Relaxed point defects in CsErSiS4 (P212121)

Each is one defect in a periodic cell, named by the atoms that it adds and removes. Nearby atoms may have rearranged, and its site needn't be the most stable one. Unless it was free, the lattice is the bulk crystal's, which may come from another functional.

One interstitial H atom (Cs16Er16HS64Si16, charge +1), loosely relaxed in r2SCAN+rVV10:
113
Lattice="0 13.2683 0 -12.5349 6.6341 0 0 0 17.5248" pbc="T T T"
Cs -0.121 0.112 0.434
Cs -6.285 6.707 0.512
Cs -6.25 13.343 0.522
Cs -12.53 13.361 0.524
S -5.925 3.441 1.694
S -5.903 10.032 1.667
S -12.156 10.053 1.676
S -12.171 16.742 1.699
S -8.954 11.661 2.548
S -9.013 5.007 2.609
S -2.704 4.969 2.608
S -2.765 11.603 2.575
S -2.49 1.667 2.742
S -8.775 8.331 2.75
S -2.474 8.305 2.739
S -8.762 14.957 2.735
Si -1.291 3.422 2.944
Si -7.566 10.086 2.925
Si -1.323 10.081 2.94
Si -7.589 16.721 2.958
H -11.159 6.181 3.21
S -11.907 7.149 3.82
S -5.575 7.112 3.838
S -11.86 13.732 3.845
S -5.602 13.766 3.847
Er -4.44 3.187 4.001
Er -4.451 9.786 3.995
Er -10.632 9.973 3.959
Er -10.712 16.388 4.006
Er -8.038 6.522 4.778
Er -1.824 6.499 4.771
Er -1.975 13.066 4.763
Er -8.095 13.161 4.764
S -0.6 3.71 4.922
S -6.938 3.821 4.935
S -6.942 10.439 4.912
S -0.668 10.472 4.918
Si -4.923 6.751 5.825
Si -11.217 13.402 5.838
Si -4.991 13.399 5.839
Si -11.182 6.765 5.894
S -3.753 4.981 6.028
S -3.83 11.609 6.037
S -10.013 11.654 6.041
S -10.044 18.277 6.008
S -9.805 8.33 6.148
S -3.512 8.299 6.174
S -3.554 14.922 6.19
S -9.815 14.956 6.195
S -0.399 13.437 6.996
S -6.597 6.738 7.085
S -0.36 6.732 7.083
S -6.66 13.376 7.09
Cs -6.256 3.386 8.247
Cs -6.292 10.024 8.241
Cs -0.037 10.033 8.24
Cs 0.001 3.418 8.253
Cs -9.329 6.58 9.343
Cs -3.138 6.569 9.328
Cs -9.41 13.212 9.339
Cs -3.153 13.207 9.334
S -3.49 3.219 10.43
S -9.758 9.851 10.426
S -3.491 9.85 10.424
S -9.758 16.497 10.422
S -0.407 1.636 11.335
S -6.673 8.268 11.339
S -0.405 8.27 11.336
S -6.677 14.903 11.336
S -6.906 4.948 11.504
S -0.643 4.949 11.504
S -6.911 11.582 11.499
S -0.646 11.583 11.495
Si -1.821 3.182 11.698
Si -8.088 9.816 11.694
Si -1.822 9.815 11.693
Si -8.09 16.451 11.693
S -10.068 6.125 12.608
S -3.799 6.124 12.615
S -10.072 12.759 12.615
S -3.806 12.758 12.609
Er -4.966 3.439 12.757
Er -11.234 10.078 12.757
Er -4.968 10.072 12.754
Er -11.235 16.71 12.753
Er -7.577 6.754 13.53
Er -1.309 6.756 13.529
Er -7.584 13.39 13.525
Er -1.316 13.391 13.518
S -2.477 2.804 13.673
S -8.745 9.439 13.668
S -2.477 9.443 13.668
S -8.749 16.077 13.667
Si -10.725 6.498 14.581
Si -4.455 6.499 14.589
Si -10.724 13.135 14.592
Si -4.468 13.133 14.58
S -11.903 8.265 14.776
S -5.634 8.265 14.782
S -11.901 14.903 14.782
S -5.641 14.9 14.779
S -5.87 4.951 14.947
S -5.878 11.584 14.941
S -12.144 18.222 14.939
S -12.137 11.587 14.95
S -2.8 13.17 15.849
S -9.059 6.534 15.854
S -2.785 6.536 15.857
S -9.053 13.175 15.857
Cs -9.393 9.891 16.947
Cs -3.182 3.267 16.963
Cs -3.149 9.878 16.95
Cs -9.405 16.525 16.96

One interstitial H atom (Cs16Er16HS64Si16, charge -1), relaxed in r2SCAN+rVV10:
113
Lattice="0 13.2683 0 -12.5349 6.6341 0 0 0 17.5248" pbc="T T T"
Cs -0.082 0.062 0.567
Cs -6.223 6.647 0.576
Cs -12.461 13.323 0.594
Cs -6.297 13.288 0.555
S -6.012 3.33 1.611
S -12.194 10.008 1.606
S -5.916 10.022 1.668
S -12.145 16.695 1.687
S -3.144 4.944 2.561
S -9.016 4.999 2.593
S -8.992 11.62 2.589
S -2.722 11.63 2.564
S -2.426 1.811 2.749
S -8.77 8.314 2.748
S -2.446 8.301 2.716
S -8.812 14.937 2.771
Si -1.306 3.827 2.899
Si -7.58 10.07 2.946
Si -1.296 10.087 2.932
Si -7.623 16.694 2.927
H -0.737 5.338 2.992
S -11.832 7.119 3.843
S -5.619 13.726 3.849
S -5.633 7.161 3.856
S -11.783 13.886 3.92
Er -4.469 3.106 3.971
Er -10.762 9.812 3.97
Er -4.41 9.793 3.996
Er -10.698 16.483 4.057
Er -1.724 6.305 4.59
Er -1.83 13.253 4.703
Er -8.093 6.506 4.774
Er -8.112 13.133 4.782
S -6.957 3.811 4.897
S -6.91 10.448 4.913
S -0.658 10.504 4.904
S -0.699 3.712 4.969
Si -11.216 6.777 5.835
Si -4.915 6.751 5.806
Si -4.95 13.366 5.826
Si -11.192 13.44 5.888
S -3.771 4.976 6.004
S -10.042 11.639 6.024
S -3.73 11.636 5.993
S -3.511 8.296 6.148
S -10.036 18.284 6.074
S -9.803 8.328 6.182
S -3.573 14.937 6.199
S -9.753 14.965 6.274
S -6.596 6.713 7.085
S -0.361 6.73 7.091
S -6.614 13.32 7.103
S -0.366 13.392 7.076
Cs -6.256 3.361 8.184
Cs -12.504 10.036 8.214
Cs -6.209 9.98 8.196
Cs -0.031 10.012 8.193
Cs -9.365 6.571 9.298
Cs -3.121 6.553 9.264
Cs -9.387 13.182 9.312
Cs -3.118 13.194 9.284
S -3.491 3.208 10.442
S -9.759 9.841 10.447
S -3.486 9.84 10.441
S -9.761 16.482 10.441
S -0.402 1.637 11.348
S -6.668 8.271 11.346
S -0.398 8.271 11.348
S -6.672 14.906 11.343
S -6.905 4.946 11.501
S -0.639 4.944 11.507
S -6.905 11.579 11.499
S -0.639 11.579 11.505
Si -1.819 3.18 11.704
Si -8.084 9.815 11.703
Si -1.815 9.812 11.703
Si -8.087 16.451 11.699
S -10.063 6.13 12.613
S -3.794 6.129 12.603
S -10.064 12.762 12.612
S -3.796 12.762 12.602
Er -4.962 3.439 12.762
Er -11.231 10.072 12.768
Er -4.962 10.071 12.76
Er -11.229 16.71 12.765
Er -7.569 6.753 13.532
Er -1.304 6.752 13.531
Er -7.573 13.388 13.527
Er -1.304 13.387 13.531
S -2.474 2.81 13.683
S -8.736 9.447 13.682
S -2.472 9.445 13.681
S -8.739 16.079 13.679
Si -10.715 6.499 14.593
Si -4.444 6.493 14.585
Si -10.719 13.133 14.59
Si -4.453 13.128 14.581
S -11.896 8.262 14.79
S -5.622 8.259 14.786
S -11.896 14.899 14.789
S -5.628 14.894 14.785
S -5.864 4.952 14.94
S -12.134 11.589 14.947
S -5.87 11.584 14.937
S -12.132 18.223 14.948
S -9.039 6.527 15.849
S -2.773 6.515 15.847
S -2.781 13.146 15.839
S -9.045 13.161 15.848
Cs -3.13 3.21 17.022
Cs -9.422 9.871 17.006
Cs -3.129 9.864 16.995
Cs -9.392 16.515 17.004

One interstitial H atom (Cs16Er16HS64Si16, atomic moments summing to 0.6 μB), loosely relaxed in r2SCAN+rVV10:
113
Lattice="0 13.2683 0 -12.5349 6.6341 0 0 0 17.5248" pbc="T T T"
Cs -0.021 0.063 0.527
Cs -6.266 6.692 0.544
Cs -0.015 6.686 0.539
Cs -6.272 13.336 0.543
S -12.241 16.666 1.613
S -5.857 3.403 1.67
S -12.159 10.037 1.686
S -5.914 10.049 1.667
S -8.921 5.022 2.541
S -2.705 4.987 2.59
S -2.762 11.628 2.581
S -8.979 11.662 2.562
S -8.775 8.343 2.747
S -2.52 8.311 2.731
S -8.752 14.982 2.716
S -2.472 1.675 2.757
Si -7.58 10.101 2.931
Si -1.342 10.077 2.922
Si -7.544 16.722 2.917
Si -1.294 3.44 2.952
H -11.35 18.697 3.532
S -11.874 7.06 3.842
S -5.599 7.144 3.848
S -11.877 13.774 3.829
S -5.597 13.78 3.851
Er -10.715 16.545 3.932
Er -4.419 3.192 4.002
Er -4.446 9.823 4.001
Er -10.67 9.917 3.994
Er -8.081 6.517 4.76
Er -1.819 6.527 4.763
Er -1.87 13.11 4.777
Er -8.102 13.191 4.754
S -6.909 3.829 4.902
S -0.634 3.806 4.925
S -0.707 10.436 4.908
S -6.937 10.471 4.91
Si -4.943 6.772 5.825
Si -11.214 13.445 5.807
Si -4.966 13.411 5.835
Si -11.208 6.779 5.864
S -3.76 5.009 6.024
S -3.799 11.636 6.038
S -10.027 11.681 6.023
S -10.027 18.293 6.035
S -3.534 8.321 6.184
S -9.822 8.35 6.16
S -3.54 14.946 6.197
S -9.805 14.992 6.154
S -6.619 6.74 7.085
S -0.345 6.761 7.08
S -6.642 13.385 7.088
S -0.366 13.405 7.086
Cs -6.273 3.392 8.213
Cs -6.283 10.025 8.216
Cs -12.528 10.051 8.222
Cs -12.519 16.668 8.203
Cs -9.377 6.579 9.312
Cs -3.122 6.576 9.302
Cs -9.415 13.222 9.295
Cs -3.143 13.208 9.314
S -3.496 3.222 10.43
S -9.761 9.857 10.43
S -3.499 9.854 10.43
S -9.761 16.493 10.431
S -0.409 1.641 11.34
S -6.677 8.275 11.342
S -0.41 8.275 11.335
S -6.676 14.909 11.34
S -6.912 4.952 11.501
S -0.646 4.953 11.5
S -6.913 11.587 11.502
S -0.648 11.586 11.497
Si -1.825 3.187 11.694
Si -8.092 9.822 11.696
Si -1.826 9.82 11.692
Si -8.092 16.456 11.696
S -10.071 6.132 12.606
S -3.804 6.132 12.605
S -10.07 12.765 12.606
S -3.804 12.764 12.608
Er -4.969 3.446 12.756
Er -11.237 10.08 12.756
Er -4.969 10.079 12.757
Er -11.238 16.713 12.753
Er -7.58 6.759 13.527
Er -1.313 6.761 13.524
Er -7.581 13.395 13.526
Er -1.314 13.394 13.523
S -2.479 2.813 13.671
S -8.748 9.447 13.672
S -2.478 9.448 13.67
S -8.748 16.082 13.672
Si -10.725 6.502 14.583
Si -4.458 6.502 14.583
Si -10.725 13.137 14.583
Si -4.459 13.136 14.585
S -11.903 8.269 14.78
S -5.635 8.268 14.781
S -11.904 14.902 14.777
S -5.634 14.903 14.78
S -5.872 4.956 14.941
S -12.14 11.59 14.939
S -5.874 11.59 14.942
S -12.142 18.225 14.936
S -9.055 6.534 15.848
S -2.786 6.534 15.846
S -9.055 13.17 15.848
S -2.787 13.169 15.848
Cs -3.122 3.251 16.98
Cs -9.395 9.887 16.975
Cs -3.131 9.884 16.977
Cs -9.427 16.519 16.976
